Relaxed surfaces of NaBC7 (Pm)

Miller indices refer to the conventional cell with roughly a = 4.4 Å, b = 7.6 Å, c = 9.2 Å, beta = 90.2°. A slab's termination, or an adsorbate's site, needn't be the most stable one. Unless it was free, the lattice is the bulk crystal's, which may come from another functional.

A (001) slab (6 B, 42 C and 6 Na atoms), relaxed in r2SCAN with the first 27 atoms held:
54
Lattice="4.3742 0 0 0 7.5672 0 0 0 30.6901" pbc="T T F"
B 1.49 0 11.955
C 2.997 0 11.955
C 0.732 1.308 11.958
C 3.672 1.267 11.957
C 1.488 2.525 11.979
C 2.915 2.481 11.969
C 0.81 3.784 11.987
B 3.677 3.784 11.996
C 1.488 5.042 11.979
C 2.915 5.086 11.969
C 0.732 6.26 11.958
C 3.672 6.3 11.957
Na 4.338 0 14.179
C 1.269 0 16.528
B 2.776 0 16.528
C 0.592 1.286 16.527
C 3.532 1.318 16.528
C 1.346 2.535 16.518
C 2.802 2.548 16.515
C 0.615 3.784 16.513
C 3.527 3.784 16.511
C 1.346 5.032 16.518
C 2.802 5.02 16.515
C 3.532 6.249 16.528
C 0.592 6.281 16.527
Na 4.313 0 18.852
Na 2.115 3.784 18.893
C 1.302 0 7.423
B 2.807 0 7.412
C 0.622 1.282 7.421
C 3.566 1.317 7.429
C 1.376 2.531 7.417
C 2.836 2.544 7.416
C 0.648 3.784 7.413
C 3.559 3.784 7.41
C 1.376 5.036 7.417
C 2.836 5.023 7.416
C 0.622 6.285 7.421
C 3.566 6.25 7.429
Na 4.338 0 9.7
Na 2.139 3.784 9.746
B 1.455 0 21.064
C 2.961 0 21.061
C 0.697 1.309 21.066
C 3.636 1.269 21.06
C 1.454 2.526 21.085
C 2.88 2.482 21.075
C 0.775 3.784 21.092
B 3.643 3.784 21.101
C 1.454 5.041 21.085
C 2.88 5.085 21.075
C 0.697 6.259 21.066
C 3.636 6.298 21.06
Na 4.303 0 23.191

A (001) slab (12 B, 84 C and 12 Na atoms), relaxed in r2SCAN with the first 58 atoms held:
108
Lattice="7.5672 0 0 0 8.7483 0 0 0 33.0224" pbc="T T F"
Na 0 0.028 12.083
Na 3.784 2.227 12.124
Na 0 4.403 12.083
Na 3.784 6.601 12.124
C 1.267 0.703 14.289
B 3.784 0.697 14.328
C 6.3 0.703 14.289
C 0 1.378 14.287
C 2.481 1.459 14.301
C 5.086 1.459 14.301
B 0 2.884 14.287
C 2.525 2.886 14.312
C 5.042 2.886 14.312
C 1.308 3.642 14.29
C 3.784 3.564 14.319
C 6.26 3.642 14.29
C 1.267 5.077 14.289
B 3.784 5.071 14.328
C 6.3 5.077 14.289
C 0 5.752 14.287
C 2.481 5.833 14.301
C 5.086 5.833 14.301
B 0 7.258 14.287
C 2.525 7.26 14.312
C 5.042 7.26 14.312
C 3.784 7.938 14.319
C 1.308 8.017 14.29
C 6.26 8.017 14.29
Na 0 0.037 16.511
Na 0 4.411 16.511
C 3.784 0.848 18.844
C 2.548 1.572 18.847
C 5.02 1.572 18.847
C 3.784 3.759 18.845
C 3.784 5.222 18.844
C 2.548 5.947 18.847
C 5.02 5.947 18.847
C 3.784 8.134 18.845
C 1.318 0.843 18.86
C 6.249 0.843 18.86
B 0 1.598 18.86
C 2.535 3.028 18.85
C 5.032 3.028 18.85
C 0 3.105 18.86
C 1.286 3.782 18.859
C 6.281 3.782 18.859
C 1.318 5.217 18.86
C 6.249 5.217 18.86
B 0 5.972 18.86
C 2.535 7.402 18.85
C 5.032 7.402 18.85
C 0 7.479 18.86
C 1.286 8.156 18.859
C 6.281 8.156 18.859
Na 0 0.061 21.184
Na 3.784 2.26 21.225
Na 0 4.435 21.184
Na 3.784 6.634 21.225
Na 0 0.068 7.654
C 3.784 0.822 9.732
C 2.547 1.553 9.734
C 5.02 1.553 9.734
C 2.532 3.006 9.734
C 5.036 3.006 9.734
C 0 3.086 9.736
C 3.784 3.739 9.729
C 1.283 3.761 9.733
C 6.284 3.761 9.733
C 1.318 5.19 9.739
C 3.784 5.194 9.73
C 6.249 5.19 9.739
B 0 5.94 9.728
C 2.545 5.92 9.736
C 5.022 5.92 9.736
C 2.535 7.376 9.741
C 5.032 7.376 9.741
C 3.784 8.112 9.736
C 1.318 0.821 9.752
C 6.249 0.821 9.752
B 0 1.584 9.762
C 0 7.448 9.75
C 1.288 8.13 9.755
C 6.279 8.13 9.755
C 1.263 0.731 23.401
B 3.784 0.729 23.425
C 6.304 0.731 23.401
C 0 1.403 23.399
C 2.478 1.488 23.401
C 5.089 1.488 23.401
B 0 2.908 23.374
C 2.525 2.915 23.407
C 5.043 2.915 23.407
C 3.784 3.595 23.414
C 1.307 3.673 23.38
C 6.26 3.673 23.38
C 1.268 5.111 23.378
B 3.784 5.103 23.418
C 6.299 5.111 23.378
C 0 5.79 23.38
C 2.481 5.866 23.393
C 5.086 5.866 23.393
B 0 7.298 23.406
C 2.522 7.296 23.405
C 5.045 7.296 23.405
C 3.784 7.972 23.414
C 1.307 8.051 23.394
C 6.26 8.051 23.394
Na 0 4.421 25.496

A (011) slab (12 B, 84 C and 12 Na atoms), relaxed in r2SCAN with the first 34 atoms held:
108
Lattice="8.7483 0 0 0.0324 11.8361 0 0 0 26.4573" pbc="T T F"
C 0.842 0.665 11.749
C 5.216 0.665 11.749
C 1.334 6.591 11.743
B 2.841 6.591 11.743
C 5.708 6.591 11.743
B 7.215 6.591 11.743
B 3.71 0.658 11.755
B 8.084 0.658 11.755
C 1.521 1.476 12.712
C 2.948 1.512 12.739
C 5.895 1.476 12.712
C 7.322 1.512 12.739
C 0.657 7.414 12.731
C 5.031 7.414 12.731
C 3.596 7.434 12.756
C 7.971 7.434 12.756
Na 4.378 4.804 13.229
Na 8.752 4.804 13.229
C 0.764 2.271 13.635
C 5.138 2.271 13.635
C 3.704 2.298 13.665
C 8.078 2.298 13.665
C 1.411 8.219 13.686
C 2.866 8.23 13.693
C 5.785 8.219 13.686
C 7.241 8.23 13.693
B 1.522 3.109 14.638
C 3.029 3.109 14.638
B 5.896 3.109 14.638
C 7.403 3.109 14.638
C 0.68 9.021 14.643
C 3.591 9.023 14.642
C 5.054 9.021 14.643
C 7.966 9.023 14.642
Na 0.069 0.883 7.537
C 0.766 9.501 7.517
C 5.16 9.233 7.661
C 8.323 9.726 7.804
C 3.995 9.602 7.92
C 1.475 3.276 8.097
C 7.164 3.285 8.081
C 2.761 3.351 8.064
C 5.881 3.358 8.072
B 1.576 10.255 8.62
C 3.068 10.237 8.714
B 5.916 10.163 8.689
C 7.411 10.28 8.675
C 0.667 4.12 8.925
C 3.603 4.146 8.877
C 7.978 4.114 8.909
C 5.04 4.155 8.89
C 0.801 11.022 9.715
C 8.111 11.021 9.714
C 1.411 4.965 9.824
C 2.864 4.961 9.804
C 5.787 4.971 9.82
C 7.239 4.955 9.807
C 5.172 10.945 9.785
C 3.741 10.968 9.763
Na 0.037 8.404 10.01
Na 4.423 8.394 10.149
Na 2.249 2.32 10.349
Na 6.495 2.305 10.333
C 3.601 5.756 10.739
C 7.974 5.757 10.738
C 1.553 11.719 10.739
C 2.977 11.691 10.726
C 7.353 11.699 10.718
C 0.652 5.778 10.767
C 5.027 5.778 10.767
C 5.926 11.691 10.759
C 0.754 3.945 15.647
C 3.711 3.945 15.615
C 8.071 3.939 15.631
C 5.142 3.967 15.645
C 1.413 9.788 15.596
C 2.864 9.784 15.609
C 5.786 9.785 15.599
C 7.24 9.81 15.593
Na 2.094 7.228 16.049
Na 8.707 1.435 16.215
Na 6.619 7.272 16.171
Na 4.358 1.447 16.312
C 2.95 4.741 16.545
C 1.52 4.703 16.578
C 7.331 4.738 16.59
C 5.891 4.75 16.59
C 0.652 10.53 16.562
C 3.591 10.491 16.615
C 5.029 10.486 16.601
C 7.968 10.559 16.556
B 3.672 5.641 17.546
C 5.171 5.584 17.547
C 0.881 5.513 17.579
B 8.127 5.568 17.639
C 5.728 11.219 17.627
C 1.329 11.256 17.598
B 7.222 11.344 17.647
B 2.819 11.252 17.711
C 1.838 6.21 18.286
C 0.37 0.051 18.397
C 6.076 6.235 18.366
C 2.951 6.754 18.532
C 4.813 11.754 18.507
C 7.279 6.467 18.58
C 7.955 0.403 18.674
C 3.597 0.113 18.84
Na 3.994 8.956 19.104

A (010) slab (6 B, 42 C and 6 Na atoms), relaxed in r2SCAN with the first 23 atoms held:
54
Lattice="4.3742 0 0 0.0324 9.1012 0 0 0 29.9761" pbc="T T F"
C 0.657 2.281 12.405
C 3.596 2.28 12.373
C 0.796 6.85 12.384
C 3.736 6.851 12.424
C 1.334 2.28 13.691
B 2.841 2.28 13.691
Na 0.028 4.629 13.691
B 1.555 6.853 13.691
C 3.061 6.853 13.691
Na 0.036 9.057 13.691
C 0.657 2.281 14.977
C 3.596 2.28 15.009
C 0.796 6.85 14.999
C 3.736 6.851 14.958
C 1.411 2.29 16.226
C 2.866 2.293 16.239
C 1.553 6.828 16.216
C 2.98 6.839 16.172
C 0.68 2.295 17.475
C 3.591 2.296 17.475
C 0.875 6.821 17.475
B 3.742 6.812 17.475
Na 2.212 9.016 17.475
Na 2.207 8.861 7.101
C 0.589 1.753 7.608
C 3.69 1.759 7.602
C 2.984 6.956 8.419
C 1.425 1.952 8.739
C 2.85 1.955 8.731
C 1.837 6.891 8.928
B 3.745 6.896 9.842
C 3.598 2.107 9.943
C 0.877 6.877 9.909
C 0.675 2.107 9.958
C 1.416 2.221 11.18
C 2.86 2.221 11.161
C 1.559 6.86 11.181
C 2.987 6.863 11.189
C 1.41 2.293 18.714
C 2.861 2.298 18.697
C 1.553 6.825 18.754
C 2.978 6.836 18.786
C 3.625 2.286 19.912
C 0.677 2.282 19.965
C 0.798 6.847 19.993
C 3.74 6.851 19.993
B 2.643 2.288 21
C 1.286 2.286 21.289
B 1.559 6.855 21.325
C 3.051 6.855 21.274
Na 0.211 4.508 21.495
Na 0.233 0.142 21.808
C 3.963 6.849 22.3
C 0.775 6.848 22.702

A (11-1) slab (9 B, 63 C and 9 Na atoms), relaxed in r2SCAN with the first 27 atoms held:
81
Lattice="8.7405 0 0 -2.1729 9.8469 0 0 0 24.6612" pbc="T T F"
C 1.412 5.953 10.912
C 5.787 5.977 10.91
C 7.217 6 10.947
C 2.846 5.97 10.959
Na 2.175 8.469 11.183
C 3.695 1.225 11.331
C 0.722 1.233 11.384
C 5.147 1.246 11.384
C 8.03 1.233 11.393
C 0.659 6.421 12.04
C 5.035 6.43 12.036
C 3.606 6.437 12.084
C -0.774 6.458 12.075
C 1.421 1.721 12.532
B 2.941 1.723 12.537
C 5.851 1.726 12.568
C 7.298 1.718 12.563
Na 2.171 4.379 12.88
Na 6.547 4.413 12.855
C -1.45 6.928 13.241
C 2.923 6.92 13.25
B 5.782 6.956 13.238
B 1.412 6.918 13.253
C 0.731 2.2 13.695
C 5.133 2.206 13.741
C 8.013 2.203 13.724
C 3.704 2.224 13.751
Na 0.341 1.961 7.063
C 0.634 4.432 7.463
C 4.976 4.616 7.46
C 3.736 4.663 7.554
Na 2.149 7.433 7.641
C -0.6 4.584 7.682
C 3.84 9.382 7.922
C -0.707 9.705 7.996
C 0.561 9.579 8.05
C 5.045 9.621 8.16
C 2.815 4.982 8.53
C 5.803 5.038 8.547
C 7.184 4.962 8.543
C 1.423 4.949 8.574
B 5.129 0.159 9.043
C 3.617 0.189 9.056
C 0.721 0.267 9.139
C 8.055 0.26 9.164
Na 4.417 2.876 9.293
C 0.744 5.451 9.733
B 3.612 5.505 9.745
C 5.111 5.499 9.722
B -0.752 5.471 9.766
C 2.925 0.737 10.213
C 1.472 0.747 10.258
C 5.884 0.741 10.257
C 7.306 0.75 10.282
C -0.767 7.327 14.444
C 3.608 7.366 14.432
C 0.656 7.378 14.486
C 5.024 7.376 14.483
C 1.498 2.7 14.836
C 2.943 2.702 14.841
C 5.847 2.685 14.876
C 7.283 2.69 14.868
Na 2.169 0.087 14.989
C -1.56 7.674 15.615
C 2.825 7.781 15.579
C 5.743 7.708 15.687
C 1.389 7.779 15.665
C 3.68 3.2 15.972
C 5.08 3.192 15.995
C 8.011 3.211 16.009
B 0.765 3.254 16.053
B 3.806 8.13 16.609
B -0.602 8.005 16.68
C 2.803 3.645 16.942
C 7.069 3.592 16.91
C 0.762 8.171 16.918
C 5.156 8.065 16.971
C 5.84 3.7 17.092
C 1.611 3.828 17.241
Na 2.011 6.292 17.747
Na 6.327 6.181 17.798

A (011) slab (6 B, 42 C and 6 Na atoms), relaxed in r2SCAN with the first 27 atoms held:
54
Lattice="4.3742 0 0 0.0324 11.8361 0 0 0 27.4537" pbc="T T F"
C 0.764 3.942 11.313
C 3.704 3.918 11.281
C 1.411 9.816 11.273
C 2.866 9.81 11.261
Na 4.37 1.399 11.727
Na 2.179 7.191 11.831
C 2.948 4.684 12.222
C 0.657 10.608 12.239
C 3.596 10.586 12.215
C 1.521 4.704 12.262
C 0.842 5.503 13.235
B 3.71 5.496 13.241
C 1.334 11.429 13.229
B 2.841 11.429 13.229
C 0.624 0.416 14.217
C 3.564 0.436 14.242
C 1.521 6.314 14.198
C 2.948 6.35 14.225
Na 4.378 9.642 14.715
C 0.764 7.109 15.12
C 1.378 1.221 15.172
C 2.834 1.232 15.179
C 3.704 7.136 15.151
C 0.647 2.023 16.129
C 3.559 2.024 16.128
B 1.522 7.947 16.124
C 3.029 7.947 16.124
C 1.288 6.446 7.537
Na 0.286 4.301 7.72
B 2.646 6.695 7.702
C 0.678 7.343 8.478
C 3.623 7.402 8.515
C 0.745 2.256 9.157
C 1.409 8.206 9.395
C 2.865 8.219 9.405
C 3.936 2.518 9.475
B 1.519 3.128 10.243
C 3.013 3.142 10.275
C 0.68 9.023 10.326
C 3.595 9.027 10.33
C 1.39 2.829 17.046
C 2.823 2.834 17.042
C 0.762 8.812 17.106
C 3.703 8.803 17.086
Na 4.369 6.082 17.516
C 1.523 9.678 17.948
C 2.953 9.68 17.947
C 0.574 3.58 17.957
C 3.641 3.59 17.95
C 0.843 10.621 18.804
B 3.708 10.687 18.841
C 1.804 11.357 19.452
Na 2.177 2.294 19.593
C 2.946 11.782 19.762

A (012) slab (9 B, 63 C and 9 Na atoms), relaxed in r2SCAN with the first 41 atoms held:
81
Lattice="4.3742 0 0 0.0324 17.6602 0 0 0 29.1334" pbc="T T F"
C 3.704 12.896 11.945
C 0.624 4.072 11.972
C 3.564 4.099 11.989
C 0.764 12.93 11.967
C 1.378 5.147 12.608
C 2.834 5.16 12.611
C 2.948 13.93 12.581
C 1.521 13.962 12.613
C 0.647 6.22 13.247
C 3.559 6.221 13.246
Na 4.37 10.665 13.197
Na 4.346 1.772 13.301
C 0.842 15.037 13.268
B 3.71 15.032 13.276
C 1.378 7.287 13.895
C 2.834 7.278 13.885
C 1.521 16.12 13.91
C 2.948 16.163 13.924
C 3.564 8.325 14.53
C 0.624 8.353 14.546
C 0.764 17.174 14.519
C 3.704 17.209 14.539
B 1.49 0.636 15.19
C 2.997 0.636 15.19
C 1.302 9.454 15.21
B 2.808 9.455 15.21
Na 2.147 4.993 15.287
C 3.672 1.721 15.845
C 0.732 1.755 15.867
C 0.624 10.557 15.872
C 3.564 10.584 15.889
C 1.488 2.787 16.513
C 2.915 2.755 16.481
C 1.378 11.632 16.508
C 2.834 11.644 16.511
C 0.647 12.705 17.147
C 3.559 12.705 17.145
Na 4.37 17.15 17.097
C 0.81 3.862 17.168
B 3.677 3.857 17.176
Na 4.346 8.257 17.201
C 1.294 14.096 7.593
B 2.652 14.391 7.654
C 0.684 15.263 8.169
C 3.63 15.333 8.178
Na 0.283 12.125 8.459
C 1.415 16.385 8.742
C 2.869 16.403 8.746
C 0.684 17.459 9.365
C 3.6 17.463 9.366
C 2.84 0.841 10.01
C 1.378 0.853 10.016
C 0.746 10.632 10.483
C 0.622 1.902 10.665
C 3.571 1.87 10.656
C 3.936 10.982 10.697
B 1.52 11.811 11.224
C 3.014 11.833 11.25
C 1.304 2.988 11.326
B 2.806 2.991 11.313
Na 2.172 16.092 11.281
C 1.389 13.786 17.719
C 2.823 13.789 17.713
C 1.486 4.944 17.837
C 2.916 4.99 17.852
C 0.574 14.816 18.304
C 3.64 14.822 18.295
C 0.732 5.998 18.467
C 3.667 6.046 18.482
B 1.487 7.147 19.119
C 2.994 7.16 19.122
C 0.729 8.308 19.744
C 3.667 8.302 19.727
Na 2.177 14.043 20.249
C 1.486 9.401 20.263
C 2.919 9.405 20.264
C 0.806 10.561 20.785
B 3.672 10.637 20.802
Na 4.339 6.186 20.936
C 1.768 11.46 21.176
C 2.909 11.961 21.348

A (021) slab (9 B, 63 C and 9 Na atoms), relaxed in r2SCAN with the first 39 atoms held:
81
Lattice="4.3742 0 0 0.0647 19.7127 0 0 0 28.2478" pbc="T T F"
Na 4.378 2.864 11.796
Na 2.212 12.683 11.812
C 2.899 15.353 12.04
C 0.657 5.505 12.091
C 3.596 5.516 12.121
C 1.443 15.355 12.053
B 1.522 0.829 12.642
C 3.029 0.829 12.642
B 3.742 10.647 12.658
C 0.875 10.655 12.654
C 1.411 5.992 13.241
C 0.689 15.826 13.21
C 3.629 15.813 13.18
C 2.866 6 13.251
Na 0.06 18.488 13.496
C 3.704 1.313 13.813
C 1.553 11.146 13.814
C 0.764 1.328 13.851
C 2.98 11.172 13.85
C 0.68 6.476 14.392
C 3.591 6.478 14.391
C 1.367 16.319 14.398
B 2.873 16.319 14.397
C 2.948 1.768 14.938
C 0.796 11.633 14.93
C 1.521 1.775 14.983
C 3.736 11.649 14.967
Na 2.179 4.279 15.305
Na 4.41 14.173 15.29
C 2.866 6.949 15.534
C 1.411 6.951 15.547
C 0.689 16.813 15.584
C 3.629 16.825 15.614
C 0.842 2.251 16.148
B 1.555 12.138 16.136
C 3.061 12.138 16.136
B 3.71 2.243 16.152
C 0.657 7.422 16.703
C 3.596 7.409 16.674
Na 0.419 11.184 6.834
C 1.32 13.279 7.469
C 0.771 8.872 7.725
B 2.678 13.461 7.705
C 3.971 9.039 8.134
C 0.709 13.842 8.639
C 3.656 13.887 8.695
B 1.548 9.34 9.041
C 3.044 9.362 9.093
C 3.632 4.513 9.636
Na 4.383 7.17 9.836
C 1.441 14.383 9.778
C 2.897 14.393 9.792
C 0.451 4.637 9.965
C 0.792 9.756 10.309
C 3.735 9.775 10.303
C 1.353 5.032 10.928
B 2.839 5.015 10.877
C 0.712 14.88 10.911
C 3.628 14.883 10.916
C 0.75 0.293 11.383
C 2.974 10.174 11.439
C 1.55 10.174 11.469
C 3.92 0.421 11.68
C 1.449 17.227 16.746
C 2.893 17.231 16.763
C 1.756 2.605 17.11
Na 4.39 9.905 17.054
C 0.793 12.661 17.335
C 3.734 12.654 17.313
C 2.947 2.81 17.403
C 0.697 17.603 17.912
C 3.645 17.604 17.928
C 1.553 13.205 18.41
C 2.982 13.205 18.409
C 1.533 17.914 19.016
C 2.8 17.915 19.014
C 0.874 13.809 19.537
B 3.734 13.856 19.583
C 1.841 14.286 20.391
Na 0.21 16.46 20.672
C 2.977 14.627 20.801
